Relaxed structures: amorphous SiO2/HfO2 with an oxide layer of 75% Ge and 25% Ho

Each slab has the added oxide between SiO2 below and HfO2 above. Learned potentials melted, quenched and relaxed it. DFT then relaxed only its middle, for up to 12 steps.

A slab (Ge6Hf24Ho2O111Si24), relaxed in r2SCAN:
167
Lattice="10.5 0 0 0 10.5 0 0 0 29" pbc="T T F"
O 4.412 6.795 5.158
O 7.144 5.593 5.259
O 6.762 8.245 5.297
O 9.366 8.758 5.306
O 7.743 0.365 5.492
O 1.712 7.989 5.488
O 9.973 4.476 5.74
O 1.966 5.513 5.694
Si 6.051 6.814 5.673
Si 2.872 6.86 5.878
Si 7.913 9.271 5.886
O 7.751 3.126 6.037
Si 8.308 4.665 6.062
Si 0.274 8.526 6.126
O 5.55 1.588 6.167
Si 7.18 1.645 6.367
Si 0.908 4.649 6.599
O 0.64 10.018 6.617
O 3.124 0.401 6.718
O 1.903 3.441 7.122
Si 4.538 0.977 7.285
O 5.881 6.712 7.285
O 10.245 7.582 7.325
O 8.402 5.485 7.46
O 3.268 7.054 7.456
O 7.734 9.245 7.535
Si 1.796 0.036 7.588
O 4.245 4.676 7.66
O 7.498 1.3 7.945
O 0.429 5.288 8.032
Si 4.544 6.226 8.043
Si 3.195 3.532 8.134
Si 9.655 6.299 8.11
O 5.365 10.351 8.136
O 4.045 2.17 8.243
O 1.057 1.199 8.482
Si 6.973 10.341 8.493
O 2.264 9.379 8.633
O 2.602 4.093 9.48
O 9.247 6.502 9.624
O 4.479 6.427 9.67
O 7.368 10.193 10.03
Si 0.717 1.231 10.142
Si 2.441 9.294 10.236
O 9.629 1.064 10.421
O 2.363 7.723 10.701
Si 1.729 4.175 10.805
Si 9.295 5.357 10.809
O 1.382 10.38 10.807
O 1.302 2.565 10.937
O 8.447 4.024 10.888
O 3.897 9.744 10.867
O 0.39 5.018 10.963
Si 3.495 6.567 10.959
Si 8.337 0.396 11.163
O 2.821 5.227 11.583
O 8.726 6.273 11.995
O 7.491 1.442 12.059
O 4.526 7.344 12.152
O 8.751 9.674 12.174
O 5.801 5.029 12.416
Ge 4.351 9.241 12.464
Ho 7.506 3.748 12.835
Hf 8.893 7.899 13.012
O 5.909 9.709 12.957
Si 5.56 6.345 13.218
O 0.355 7.679 13.357
O 6.954 7.07 13.704
O 3.148 9.662 13.685
O 5.809 2.534 13.75
Hf 6.775 0.747 13.962
O 8.511 1.904 14.333
O 3.134 2.951 14.308
O 1.499 5.067 14.317
O 9.355 5.756 14.482
O 4.567 6.409 14.502
Ge 0.464 6.44 14.582
Si 4.62 2.574 14.889
O 4.683 0.88 14.99
Si 1.815 3.616 15.021
O 0.528 2.615 15.058
O 7.189 4.617 15.077
O 8.647 8.163 15.072
Si 3.676 10.102 15.202
Ge 7.823 6.248 15.355
Ge 9.677 1.602 15.59
O 4.628 8.882 15.618
O 10.348 10.435 15.708
O 7.246 0.057 15.795
Si 4.741 7.291 15.855
O 0.664 7.494 16.075
Ge 9.9 8.794 16.131
O 5.114 3.234 16.234
O 6.322 7.106 16.282
O 2.656 0.013 16.37
O 2.272 3.921 16.51
O 3.551 6.901 16.862
O 8.807 1.914 17.132
Ho 7.043 3.738 17.109
O 8.444 6.009 17.061
O 8.948 8.867 17.645
Hf 7.416 0.149 17.723
O 0.767 1.911 18.073
O 0.715 5.478 18.108
O 6.335 1.756 18.154
Hf 7.256 7.206 18.219
O 1.178 8.936 18.196
O 6.173 9.009 18.234
Hf 2.119 0.328 18.284
O 6.216 5.457 18.286
Hf 2.13 7.025 18.264
Hf 1.928 3.682 18.365
O 3.222 2.169 18.775
O 3.072 5.189 19.037
O 8.778 3.756 19.199
O 3.799 10.297 19.258
O 8.831 0.232 19.35
Hf 9.81 2.012 19.456
O 3.765 7.602 19.455
Hf 10.101 8.955 19.548
Hf 4.98 1.759 19.605
Hf 9.883 5.417 19.578
O 8.81 7.164 19.578
Hf 4.861 5.596 19.686
Ge 4.976 8.973 19.721
O 0.822 0.174 20.045
O 0.703 3.669 20.086
O 5.58 3.662 20.104
O 0.832 7.198 20.063
O 6.095 7.315 20.106
O 6.024 0.04 20.185
O 4.822 1.934 21.734
O 10.076 1.932 21.71
O 4.821 5.433 21.733
O 10.075 5.431 21.71
O 4.821 8.932 21.734
O 10.075 8.932 21.71
O 2.104 1.926 21.919
O 7.349 1.935 21.918
O 2.103 5.428 21.916
O 7.348 5.433 21.918
O 2.104 8.928 21.919
O 7.346 8.934 21.92
Hf 0.99 0.177 22.198
Hf 6.234 0.184 22.215
Hf 0.989 3.677 22.195
Hf 6.234 3.683 22.216
Hf 0.989 7.178 22.195
Hf 6.234 7.182 22.215
Hf 3.569 1.927 23.317
Hf 8.826 1.932 23.298
Hf 3.568 5.427 23.315
Hf 8.826 5.431 23.297
Hf 3.57 8.927 23.317
Hf 8.825 8.931 23.297
O 2.421 0.177 23.738
O 4.864 0.181 23.689
O 7.678 0.185 23.733
O 10.117 0.182 23.665
O 2.422 3.677 23.733
O 4.865 3.681 23.691
O 7.68 3.684 23.734
O 10.12 3.679 23.666
O 2.421 7.176 23.733
O 4.865 7.178 23.69
O 7.679 7.182 23.732
O 10.119 7.182 23.664

A slab (Ge6Hf24Ho2O111Si24), relaxed in r2SCAN:
167
Lattice="10.5 0 0 0 10.5 0 0 0 29" pbc="T T F"
O 4.008 6.889 5.183
O 0.987 2.714 5.321
O 1.86 5.415 5.31
O 1.375 8.033 5.367
O 0.278 0.039 5.514
O 5.607 4.732 5.554
O 6.736 7.254 5.568
O 9.162 8.438 5.721
Si 2.464 6.873 5.78
O 5.872 1.86 5.904
Si 0.933 4.253 5.943
Si 5.41 6.345 5.878
O 9.908 4.815 6.048
Si 0.179 8.973 6.02
Si 1.073 1.298 6.173
O 6.916 9.828 6.167
O 2.594 0.757 6.394
Si 6.163 3.413 6.371
O 7.766 3.491 6.389
Si 7.649 8.38 6.359
Si 6.219 0.589 6.901
Si 8.824 4.387 7.189
O 2.664 7.051 7.4
O 1.383 4.031 7.472
O 5.21 6.527 7.476
O 4.829 0.07 7.597
O 0.377 8.959 7.619
O 0.527 1.597 7.703
Si 3.307 0.58 7.849
O 5.564 3.476 7.872
O 8.032 5.595 7.869
O 7.292 1.156 8.014
O 7.77 8.082 7.969
Si 3.836 6.4 8.327
O 9.531 3.603 8.429
O 3.46 4.846 8.45
O 3.392 2.081 8.472
Si 0.557 3.048 8.451
Si 4.21 3.451 8.735
O 2.446 10.055 8.811
Si 7.864 6.785 8.922
Si 1.197 9.026 9.012
Si 7.501 0.91 9.555
O 1.602 7.57 9.568
O 6.583 6.465 9.838
O 4.094 7.043 9.857
O 9.045 0.687 9.962
O 1.073 3.042 9.961
O 9.049 6.921 10.001
O 6.615 10.101 9.966
O 4.531 3.503 10.331
O 0.364 9.506 10.31
O 7.036 2.16 10.446
Si 5.433 6.899 10.852
O 9.861 4.74 11.118
Si 9.654 10.184 11.084
Si 0.776 3.952 11.281
O 1.946 5.058 11.421
Si 9.394 6.254 11.447
Hf 1.943 7.021 11.4
Si 6.815 9.598 11.502
O 8.415 9.238 11.605
O 5.856 8.271 11.65
Si 4.818 4.02 11.826
O 5.038 5.666 11.84
Si 7.031 2.035 12.069
O 0.117 7.081 12.099
O 10.285 0.442 12.357
O 6.547 0.465 12.399
O 0.585 2.958 12.53
O 6.131 3.304 12.46
O 8.129 6.186 12.49
O 8.479 2.285 12.724
O 2.827 8.199 12.696
O 3.666 3.543 12.863
Si 10.012 1.872 13.067
Ge 8.059 6.646 14.166
Ge 3.296 8.657 14.293
O 7.951 8.353 14.373
O 10.187 1.783 14.65
Ge 3.91 3.585 14.593
O 4.827 7.866 14.613
O 3.37 10.334 14.782
O 3.8 5.334 14.902
O 5.44 2.952 15.147
O 6.711 5.879 15.173
O 9.275 6.074 15.298
O 2.562 2.821 15.401
Ge 5.005 6.418 15.559
O 2.111 8.277 15.589
Hf 8.059 8.977 16.251
Hf 9.873 2.161 16.514
O 8.148 3.36 16.518
O 8.502 0.495 16.553
Hf 2.7 10.256 16.648
O 6.29 9.487 16.683
Ho 0.944 7.056 16.883
Hf 6.106 3.042 16.99
Hf 8.159 5.473 16.976
O 1.015 0.791 17.246
Ge 2.628 2.884 17.202
O 9.883 8.495 17.205
O 0.857 3.385 17.324
O 4.13 3.888 17.326
O 4.804 6.612 17.268
O 3.779 1.339 17.357
O 7.63 7.314 17.534
O 9.967 5.518 17.795
O 3.732 9.038 17.825
O 6.465 4.738 17.974
Ge 7.921 0.684 18.276
O 6.386 1.524 18.328
Ho 5.861 8.416 18.431
O 9.293 1.734 18.549
O 2.389 5.575 18.64
O 1.337 8.23 18.704
Hf 4.428 5.19 18.938
O 7.92 9.575 18.936
O 2.483 2.632 19.044
Hf 0.764 1.441 19.308
Hf 0.638 4.975 19.331
Hf 9.78 8.516 19.254
Hf 4.205 1.461 19.476
O 2.44 0.189 19.644
Hf 2.993 8.806 19.661
O 4.912 3.338 19.892
O 4.726 6.986 19.851
O 4.93 10.09 19.928
O 0.105 3.239 20.026
O 10.28 6.703 20.006
O 10.403 10.223 19.97
O 3.69 1.514 21.604
O 8.94 1.518 21.592
O 3.69 5.014 21.604
O 8.944 5.02 21.589
O 3.686 8.521 21.604
O 8.94 8.528 21.589
O 0.972 1.519 21.795
O 6.218 1.516 21.797
O 0.972 5.016 21.791
O 6.218 5.019 21.79
O 0.969 8.52 21.797
O 6.216 8.519 21.791
Hf 5.104 3.267 22.084
Hf 10.357 3.266 22.074
Hf 5.103 6.768 22.084
Hf 10.359 6.768 22.073
Hf 5.101 10.267 22.087
Hf 10.355 10.27 22.077
Hf 2.441 1.515 23.189
Hf 7.695 1.516 23.18
Hf 2.441 5.013 23.188
Hf 7.694 5.019 23.174
Hf 2.439 8.517 23.19
Hf 7.693 8.519 23.176
O 8.988 3.269 23.545
O 8.991 6.771 23.542
O 1.293 3.268 23.611
O 3.738 3.263 23.56
O 6.549 3.271 23.605
O 1.296 6.765 23.605
O 3.739 6.766 23.56
O 6.55 6.769 23.604
O 1.294 10.268 23.611
O 3.737 10.266 23.565
O 6.548 10.265 23.609
O 8.989 10.27 23.552

A slab (Ge6Hf24Ho2O111Si24), relaxed in r2SCAN:
167
Lattice="10.5 0 0 0 10.5 0 0 0 29" pbc="T T F"
O 7.545 0.778 5.127
O 10.329 0.141 5.244
O 1.851 8.677 5.355
O 4.796 1.503 5.471
O 2.276 0.732 5.621
O 6.737 3.185 5.639
O 2.401 5.958 5.573
Si 8.825 0.057 5.856
Si 6.364 1.635 5.885
O 4.416 7.71 5.857
O 8.548 8.969 5.851
Si 1.202 10.078 5.949
Si 2.773 7.508 6.009
O 2.776 3.269 6.131
O 6.147 5.694 6.051
Si 3.366 1.736 6.238
Si 2.027 4.667 6.541
O 0.393 4.509 6.587
Si 6.69 4.343 6.752
O 9.346 6.672 6.792
Si 5.548 6.995 6.813
Si 8.456 7.984 7.117
O 8.212 4.478 7.295
O 6.854 7.806 7.325
O 8.913 0.657 7.388
Si 9.656 5.201 7.403
O 6.475 1.238 7.467
O 0.888 9.844 7.539
O 2.497 7.604 7.608
O 3.584 1.217 7.754
O 5.593 3.934 7.894
O 2.55 5.073 8.029
O 4.798 6.534 8.173
O 9.142 8.653 8.421
Si 7.773 1.135 8.45
Si 3.217 6.475 8.519
Si 0.05 9.358 8.841
O 8.388 2.499 9.039
O 10.115 5.268 8.95
Si 3.998 0.796 9.238
O 4.819 9.89 9.369
Si 5.398 3.513 9.521
O 7.342 0.137 9.615
O 10.076 0.15 9.74
O 5.035 1.946 9.702
O 0.961 8.535 9.877
O 2.947 6.858 10.064
O 2.694 0.65 10.214
O 4.114 4.234 10.205
Si 0.134 4.87 10.406
Si 6.111 9.894 10.369
O 6.728 3.71 10.483
O 1.453 3.938 10.463
Si 8.229 3.058 10.557
O 6.733 8.41 10.691
Si 1.64 7.436 10.82
O 9.325 4.151 11.04
O 0.584 6.269 11.063
Si 9.675 0.52 11.265
Si 2.888 3.982 11.28
O 8.606 1.74 11.449
Si 2.209 1.077 11.708
O 5.756 0.059 11.779
O 0.599 1.008 11.921
O 2.904 2.501 11.996
O 8.714 6.909 11.96
Ge 7.867 8.413 12.009
O 9.067 9.722 12.055
O 1.991 8.008 12.327
O 2.953 5.104 12.398
O 2.753 0.034 12.873
O 0.044 5.457 13.448
Si 9.155 6.203 13.36
O 6.968 8.452 13.544
Si 2.515 9.046 13.501
O 7.919 5.192 13.718
Ho 5.389 10.197 13.771
Ho 1.972 5.914 13.997
O 3.922 8.618 14.093
O 8.142 2.374 14.277
O 9.236 7.404 14.48
O 1.397 8.836 14.702
O 5.015 1.6 14.788
Ge 8.064 4.017 14.958
O 2.035 4.169 15.133
O 7.405 10.224 15.06
Ge 7.974 8.44 15.156
Ge 8.265 1.161 15.515
O 6.436 4.141 15.728
O 9.521 4.182 15.911
Ge 5.561 2.625 16.009
Hf 0.851 3.163 16.144
O 6.951 7.468 16.215
Ge 0.49 8.538 16.176
O 9.389 9.208 16.197
O 9.828 1.355 16.292
O 2.091 1.652 16.598
O 0.578 6.85 16.562
O 7.058 1.751 16.709
O 4.757 2.444 17.588
O 1.063 9.494 17.683
O 0.944 4.251 17.841
Hf 6.675 6.297 17.803
O 5.008 5.251 17.934
O 8.125 4.834 18
Hf 10.047 5.839 18.027
O 7.95 10.095 18.128
Hf 9.88 0.514 18.208
Hf 2.947 1.052 18.21
O 4.701 10.368 18.151
Hf 6.446 0.995 18.533
O 8.563 7.233 18.482
O 0.878 1.621 18.972
O 8.611 1.892 18.963
O 6.164 7.769 19.145
O 3.111 7.74 19.222
Hf 4.685 4 19.408
O 0.449 6.916 19.38
O 3.176 2.505 19.496
Hf 8.031 3.68 19.645
Hf 1.362 8.573 19.589
Hf 7.997 8.757 19.581
Hf 4.567 8.923 19.609
O 6.238 2.555 19.705
Hf 1.381 3.53 19.68
O 9.911 9.749 19.916
O 9.937 4.52 19.998
O 2.84 10.197 20.026
O 2.89 4.855 20.111
O 6.454 5.012 20.117
O 6.414 10.15 20.146
O 1.163 3.669 21.738
O 4.665 3.669 21.735
O 8.167 3.671 21.733
O 1.156 8.92 21.73
O 4.665 8.919 21.73
O 8.176 8.921 21.73
O 1.164 0.948 21.925
O 4.665 0.944 21.926
O 8.167 0.947 21.922
O 1.162 6.195 21.927
O 4.663 6.194 21.927
O 8.164 6.197 21.922
Hf 2.911 5.08 22.22
Hf 6.414 5.081 22.217
Hf 9.912 5.078 22.218
Hf 2.912 10.333 22.214
Hf 6.417 10.332 22.212
Hf 9.915 10.328 22.216
Hf 1.163 2.413 23.32
Hf 4.665 2.416 23.317
Hf 8.167 2.414 23.316
Hf 1.161 7.667 23.315
Hf 4.664 7.666 23.314
Hf 8.166 7.666 23.313
O 2.914 1.268 23.741
O 6.416 1.267 23.74
O 9.914 1.263 23.743
O 2.914 3.709 23.693
O 6.416 3.708 23.688
O 9.91 3.706 23.692
O 2.912 6.52 23.742
O 6.414 6.519 23.741
O 9.911 6.515 23.742
O 2.91 8.96 23.682
O 6.417 8.959 23.682
O 9.915 8.958 23.693

A slab (Ge6Hf24Ho2O111Si24), relaxed in r2SCAN:
167
Lattice="10.5 0 0 0 10.5 0 0 0 29" pbc="T T F"
O 3.939 5.173 5.239
O 6.318 6.711 5.216
O 8.316 8.392 5.394
O 9.181 1.003 5.536
O 1.421 1.264 5.47
O 1.202 4.577 5.534
O 3.978 0.631 5.671
O 8.992 4.563 5.732
O 10.44 6.802 5.742
O 5.67 9.144 5.702
O 0.269 9.429 5.67
O 6.534 1.057 5.895
Si 5.37 5.598 5.907
Si 6.825 8.054 5.977
Si 0.126 0.5 6.053
O 6.305 4.277 6.064
Si 2.709 4.539 6.127
Si 9.786 8.22 6.101
Si 10.389 5.257 6.215
Si 5.329 0.082 6.345
Si 2.78 1.459 6.339
O 3.137 3.019 6.424
Si 7.97 1.132 6.617
Si 7.769 4.099 6.722
O 8.038 2.604 7.253
O 4.993 6.322 7.308
O 2.613 5.385 7.511
O 7.034 8.044 7.606
O 0.086 0.824 7.666
O 9.595 8.329 7.716
O 8.042 10.459 7.729
O 2.591 0.856 7.84
O 10.423 5.112 7.849
O 5.168 0.045 7.968
O 7.86 4.992 8.072
Si 8.206 8.943 8.295
Si 3.793 6.082 8.351
Si 1.27 0.757 8.767
Si 9.235 4.966 8.941
O 4.484 4.953 9.296
O 3.412 7.352 9.277
Si 4.813 0.504 9.488
O 1.026 9.945 9.633
O 3.975 1.911 9.708
O 1.333 2.051 9.717
O 9.46 3.606 9.82
O 7.981 8.89 9.893
O 9.228 6.114 10.072
O 3.922 9.806 10.076
O 6.124 0.752 10.412
Si 2.69 2.47 10.492
O 6.142 3.344 10.527
Si 5.469 4.806 10.55
O 6.729 5.802 10.525
Si 3.53 8.33 10.587
O 2.515 4.018 10.878
Si 0.844 9.399 11.152
Si 8.141 5.908 11.268
Si 6.563 2.013 11.354
Si 9.267 3.196 11.367
O 2.102 8.423 11.358
O 10.019 8.567 11.368
O 8.199 2.004 11.489
Si 8.416 8.684 11.457
O 4.552 7.824 11.733
O 4.672 5.196 11.897
O 2.643 1.736 11.963
O 8.57 4.536 12.135
O 0.65 0.138 12.164
O 0.097 2.743 12.173
O 8.079 7.225 12.155
Ge 3.103 4.665 12.408
O 7.768 9.71 12.491
Si 1.144 1.576 12.65
O 5.97 2.129 12.835
O 1.828 5.686 13.016
Ge 4.341 8.34 13.422
O 3.859 9.96 13.39
O 3.537 3.614 13.727
Ho 4.23 1.429 13.945
O 1.457 1.64 14.21
O 5.899 8.085 14.245
Ho 7.621 3.727 14.544
O 5.737 5.078 14.484
O 3.369 7.344 14.492
Hf 7.536 9.607 14.482
Ge 1.984 6.272 14.696
O 9.24 10.446 14.844
O 6.278 0.534 15.04
Ge 4.307 4.352 15.329
O 0.436 6.716 15.328
O 9.394 2.74 15.432
Hf 0.117 1.042 15.597
O 8.054 5.575 15.6
Hf 6.31 6.708 15.72
O 4.569 2.674 15.794
O 2.705 5.067 15.758
O 7.989 8.049 15.754
O 1.369 10.019 16.033
O 7.096 3.257 16.556
Hf 9.395 6.702 16.6
Hf 5.985 1.515 16.795
O 5.023 5.292 16.795
O 4.425 0.195 17.06
O 2.662 7.591 17.249
Ge 1.655 8.973 17.346
O 5.527 7.716 17.369
Hf 8.885 2.969 17.499
O 7.815 0.996 17.58
O 0.071 1.63 17.577
O 9.888 4.887 17.679
O 0.007 8.253 17.689
Hf 3.881 6.297 18.072
O 8.049 7.275 18.393
Ge 3.992 0.442 18.721
O 2.234 9.961 18.695
O 2.479 5.125 18.797
O 5.576 1.639 18.865
O 2.937 1.768 19.194
Hf 6.235 8.16 19.178
Hf 1.05 1.181 19.347
Hf 0.674 4.866 19.341
O 8.229 2.817 19.39
Hf 9.423 8.348 19.409
Hf 7.366 1.107 19.585
O 7.721 9.551 19.609
O 4.922 9.767 19.747
O 4.958 6.677 19.754
O 0.255 2.995 19.851
O 10.261 6.551 19.92
O 10.27 10.142 19.871
O 1.101 1.215 21.51
O 6.351 1.216 21.512
O 1.102 4.724 21.508
O 6.352 4.721 21.512
O 1.103 8.222 21.509
O 6.352 8.221 21.512
O 3.824 1.225 21.706
O 9.073 1.226 21.705
O 3.824 4.724 21.706
O 9.073 4.725 21.704
O 3.824 8.224 21.705
O 9.075 8.223 21.705
Hf 4.939 2.975 21.998
Hf 10.187 2.976 21.995
Hf 4.939 6.475 21.995
Hf 10.19 6.474 21.993
Hf 4.94 9.974 21.995
Hf 10.19 9.975 21.993
Hf 2.354 1.221 23.094
Hf 7.604 1.222 23.096
Hf 2.353 4.723 23.094
Hf 7.604 4.723 23.096
Hf 2.353 8.223 23.094
Hf 7.605 8.223 23.095
O 1.061 2.975 23.464
O 3.501 2.973 23.522
O 6.311 2.973 23.47
O 8.752 2.975 23.522
O 1.06 6.476 23.466
O 3.501 6.473 23.519
O 6.311 6.477 23.468
O 8.753 6.472 23.52
O 1.06 9.974 23.466
O 3.501 9.973 23.518
O 6.311 9.975 23.468
O 8.752 9.973 23.518

A slab (Ge6Hf24Ho2O111Si24), relaxed in r2SCAN:
167
Lattice="10.5 0 0 0 10.5 0 0 0 29" pbc="T T F"
O 1.486 5.811 5.053
O 1.448 0.438 5.347
O 2.027 2.975 5.309
O 0.643 8.482 5.41
O 9.312 0.175 5.728
O 3.98 1.221 5.724
O 10.128 4.132 5.806
Si 1.259 4.335 5.766
O 6.756 0.891 5.89
Si 2.407 1.551 6.043
Si 1.515 7.2 5.962
O 5.111 9.277 5.971
Si 0.287 9.986 5.969
O 3.102 7.544 6.176
Si 5.26 0.381 6.295
Si 8.188 0.898 6.702
Si 4.492 8.036 6.854
O 8.543 2.497 7.029
O 7.865 5.227 6.983
O 5.612 6.841 7.05
Si 9.067 4.085 7.061
O 1.867 4.511 7.269
O 0.76 6.857 7.368
O 0.387 9.993 7.592
O 2.063 1.444 7.673
Si 6.961 6.324 7.848
O 5.217 0.581 7.896
O 8.077 10.421 8.047
Si 0.943 5.465 8.189
O 10.018 4.666 8.312
O 7.754 7.709 8.281
O 4.125 8.691 8.311
Si 0.948 0.635 8.593
Si 7.709 9.176 8.968
Si 4.861 9.972 9.004
O 0 1.846 9.248
O 6.698 5.383 9.204
O 1.69 5.85 9.544
O 6.259 9.43 9.626
O 8.325 3.23 9.83
O 8.867 9.277 10.049
O 1.435 10.384 9.953
O 3.914 10.39 10.196
Si 7.098 4.209 10.296
Si 9.708 2.642 10.472
O 5.87 3.148 10.568
Si 1.388 6.845 10.763
O 10.331 7.275 10.775
O 2.373 8.12 10.848
Si 2.593 9.742 10.878
O 10.364 3.978 11.222
Si 9.353 8.433 11.309
O 9.483 1.572 11.666
O 7.513 4.88 11.714
O 3.632 3.352 11.865
Si 5.141 2.732 11.961
O 1.537 5.908 12.073
O 8.045 7.836 12.073
O 10.172 9.509 12.203
O 5.024 1.181 12.377
O 2.872 10.099 12.449
Si 0.456 4.715 12.554
O 5.339 9.102 12.611
Si 9.376 0.364 12.736
O 7.791 10.476 12.851
Ge 7.016 8.912 13.018
Si 4.389 10.367 13.082
O 5.905 3.46 13.183
O 1.263 3.524 13.324
Si 6.982 4.687 13.261
Ge 2.974 3.757 13.42
O 6.059 6.054 13.509
O 10.327 5.57 13.777
O 3.23 5.446 13.882
O 9.979 0.678 14.172
O 8.072 4.304 14.342
Ho 1.443 7.154 14.455
Ge 4.715 6.122 14.619
O 3.609 2.796 14.676
O 7.043 8.328 14.662
O 4.317 10.379 14.701
O 10.07 8.333 14.848
O 3.853 7.611 14.967
Ge 8.515 7.999 15.561
O 1.787 9.315 15.642
Ho 9.655 4.582 15.732
O 5.135 5.104 15.936
Hf 10.468 10.319 15.886
O 1.269 6.098 16.201
O 8.391 6.393 16.232
Hf 3.645 9.23 16.185
O 0.183 1.914 16.285
Hf 4.414 3.28 16.372
O 6.272 2.533 16.555
O 8.568 9.491 16.559
O 2.935 2.128 17.204
Ge 1.27 2.423 17.558
O 5.68 0.212 17.685
O 0.804 4.142 17.708
Si 6.572 1.617 17.823
O 3.619 7.5 17.784
O 8.658 4.339 17.857
O 3.591 4.469 17.918
O 6.268 7.661 17.913
O 3.101 10.22 17.943
O 0.411 10.442 17.944
Hf 2.058 5.936 18.038
O 8.007 0.936 18.208
Hf 7.585 6.031 18.235
O 8.729 7.708 18.404
O 1.2 7.852 18.398
Hf 7.308 9.333 18.397
Ge 1.719 9.477 18.873
O 5.741 2.326 19.071
O 0.572 2.215 19.223
O 5.881 5.572 19.324
Hf 4.755 7.445 19.411
Hf 4.398 0.477 19.484
Hf 9.873 4.058 19.468
Hf 9.681 0.702 19.617
O 0.621 5.761 19.584
Hf 4.492 4.053 19.657
Hf 10.146 7.547 19.745
O 5.678 9.328 19.756
O 8.6 5.807 20.044
O 3.37 5.874 20.03
O 3.433 2.286 20.091
O 8.725 2.45 20.15
O 3.136 9.333 20.103
O 8.432 9.548 20.058
O 0.488 9.488 20.186
O 4.467 0.616 21.73
O 9.714 0.626 21.718
O 4.471 4.119 21.727
O 9.716 4.123 21.721
O 4.471 7.611 21.733
O 9.718 7.62 21.722
O 1.94 0.611 21.913
O 7.186 0.626 21.921
O 1.94 4.111 21.915
O 7.189 4.128 21.926
O 1.944 7.61 21.92
O 7.189 7.623 21.925
Hf 3.057 2.363 22.207
Hf 8.302 2.376 22.206
Hf 3.059 5.859 22.21
Hf 8.304 5.875 22.21
Hf 3.057 9.362 22.212
Hf 8.302 9.375 22.204
Hf 0.467 0.614 23.302
Hf 5.718 0.621 23.315
Hf 0.468 4.111 23.305
Hf 5.718 4.121 23.317
Hf 0.469 7.612 23.306
Hf 5.72 7.618 23.319
O 1.616 2.36 23.728
O 4.424 2.371 23.684
O 6.867 2.372 23.737
O 9.674 2.371 23.678
O 1.613 5.859 23.729
O 4.421 5.863 23.692
O 6.866 5.875 23.743
O 9.672 5.869 23.683
O 1.612 9.361 23.729
O 4.421 9.368 23.691
O 6.864 9.372 23.734
O 9.671 9.375 23.676
